Relaxed surfaces of Mo2Se4Te3Li6 (P312)

Miller indices refer to the conventional cell with roughly a = 7.0 Å, c = 14.0 Å. A slab's termination, or an adsorbate's site, needn't be the most stable one. Unless it was free, the lattice is the bulk crystal's, which may come from another functional.

A (21-30) slab (60 Li, 20 Mo, 40 Se and 30 Te atoms), relaxed in r2SCAN+rVV10 with the first 60 atoms held:
150
Lattice="14.6012 0 0 0 18.6957 0 0 0 26.1567" pbc="T T F"
Li 6.467 15.568 11.149
Se 9.068 15.57 11.15
Mo 0 0.05 11.211
Se 5.533 3.108 11.16
Li 8.134 3.107 11.161
Mo 0 9.348 11.153
Li 4.798 9.348 11.153
Li 9.803 9.348 11.153
Te 1.782 7.333 11.549
Te 12.819 7.33 11.533
Te 1.782 16.689 11.523
Te 12.819 16.705 11.528
Li 4.79 5.342 11.924
Li 9.811 5.342 11.924
Li 6.467 11.583 11.916
Se 9.068 11.582 11.917
Se 5.533 17.815 11.928
Li 8.134 17.817 11.928
Mo 0 12.711 12.237
Mo 0 3.264 12.324
Se 1.631 1.335 12.695
Li 4.655 1.335 12.695
Li 9.946 1.335 12.695
Se 12.97 1.335 12.695
Li 6.467 7.569 12.707
Se 9.068 7.569 12.705
Te 1.782 10.698 12.7
Te 12.819 10.686 12.711
Se 5.533 13.797 12.684
Li 8.134 13.797 12.683
Li 6.467 3.549 13.462
Se 9.068 3.551 13.463
Mo 0 6.727 13.524
Se 5.533 9.785 13.473
Li 8.134 9.784 13.474
Mo 0 16.025 13.466
Li 4.798 16.025 13.466
Li 9.803 16.025 13.466
Te 1.782 4.67 13.836
Te 12.819 4.686 13.841
Te 12.819 14.007 13.846
Te 1.782 14.01 13.862
Se 5.533 5.797 14.241
Li 8.134 5.799 14.241
Li 4.79 12.019 14.237
Li 9.811 12.019 14.237
Li 6.467 18.26 14.229
Se 9.068 18.259 14.23
Mo 0 0.693 14.55
Mo 0 9.941 14.637
Se 5.533 1.779 14.997
Li 8.134 1.778 14.996
Se 1.631 8.012 15.008
Li 4.655 8.012 15.008
Li 9.946 8.012 15.008
Se 12.97 8.012 15.008
Li 6.467 14.246 15.02
Se 9.068 14.246 15.018
Te 1.782 17.376 15.013
Te 12.819 17.363 15.024
Li 5.262 16.963 7.338
Li 9.772 10.92 7.524
Te 1.532 0.701 7.583
Te 12.701 10.744 7.677
Te 12.79 0.655 7.881
Li 8.724 0.866 7.948
Te 13.135 15.574 7.902
Se 7.519 17.542 7.926
Se 1.162 6.881 7.984
Se 8.646 13.005 7.958
Te 1.526 15.477 7.967
Se 4.068 0.409 8.124
Li 6.152 12.945 8.074
Se 12.631 6.949 8.39
Li 10.074 6.835 8.466
Li 8.251 15.277 8.544
Mo 14.174 8.807 8.678
Se 4.251 15.12 8.703
Li 6.451 9.013 8.785
Se 8.947 8.971 8.78
Mo 14.57 17.642 8.936
Li 3.35 6.621 9.208
Te 1.965 9.894 9.199
Se 8.957 4.917 9.534
Mo 14.543 1.743 9.564
Li 10.4 3.004 9.615
Li 6.503 4.854 9.638
Se 5.41 11.145 9.592
Li 7.983 11.225 9.597
Mo 14.427 11.464 9.57
Li 9.486 17.414 9.553
Li 3.884 2.222 9.702
Li 6.638 0.408 9.941
Mo 14.558 6.018 9.946
Li 4.124 17.298 9.951
Mo 14.566 14.941 10.135
Te 1.675 3.847 10.186
Se 5.513 7.09 10.206
Li 9.775 13.339 10.198
Te 12.868 3.86 10.271
Li 8.1 7.167 10.325
Se 9.243 1.008 10.362
Se 1.631 13.135 10.39
Li 4.34 13.237 10.48
Se 12.815 13.21 10.467
Li 10.258 4.439 15.413
Li 4.5 4.082 15.645
Mo 14.594 3.902 15.763
Li 6.391 10.272 15.802
Mo 0.062 13.282 15.767
Li 8.323 16.472 15.77
Se 9.003 10.254 15.887
Se 5.761 16.477 16.037
Te 12.727 1.907 16.214
Te 1.859 11.224 16.2
Te 1.753 1.878 16.324
Li 10.024 0.116 16.453
Li 6.285 6.275 16.545
Te 13.11 11.21 16.495
Li 8.024 12.498 16.537
Se 5.552 12.518 16.636
Li 5.15 0.039 16.686
Se 9.055 6.162 16.666
Mo 14.592 7.544 16.811
Li 10.584 15.043 16.78
Li 4.31 14.603 16.888
Mo 14.566 16.083 17.021
Mo 14.497 18.689 17.008
Li 8.017 8.353 17.227
Li 5.939 2.586 17.317
Se 5.575 8.54 17.33
Se 12.932 14.322 17.306
Se 1.713 14.41 17.326
Li 10.804 10.106 17.408
Se 8.513 2.069 17.714
Te 1.544 5.376 17.671
Te 13.406 5.152 17.842
Mo 0.425 9.551 17.903
Li 4.422 10.631 17.859
Li 7.721 4.586 18.108
Se 5.072 4.685 18.059
Se 9.833 16.954 18.088
Li 7.25 17.081 18.061
Li 4.329 6.982 18.684
Te 12.694 8.533 18.658
Se 6.76 0.773 18.801
Te 13.01 17.38 18.936
Te 1.192 17.487 19.093
Li 9.164 0.23 19.314
Te 2.322 9.167 19.563
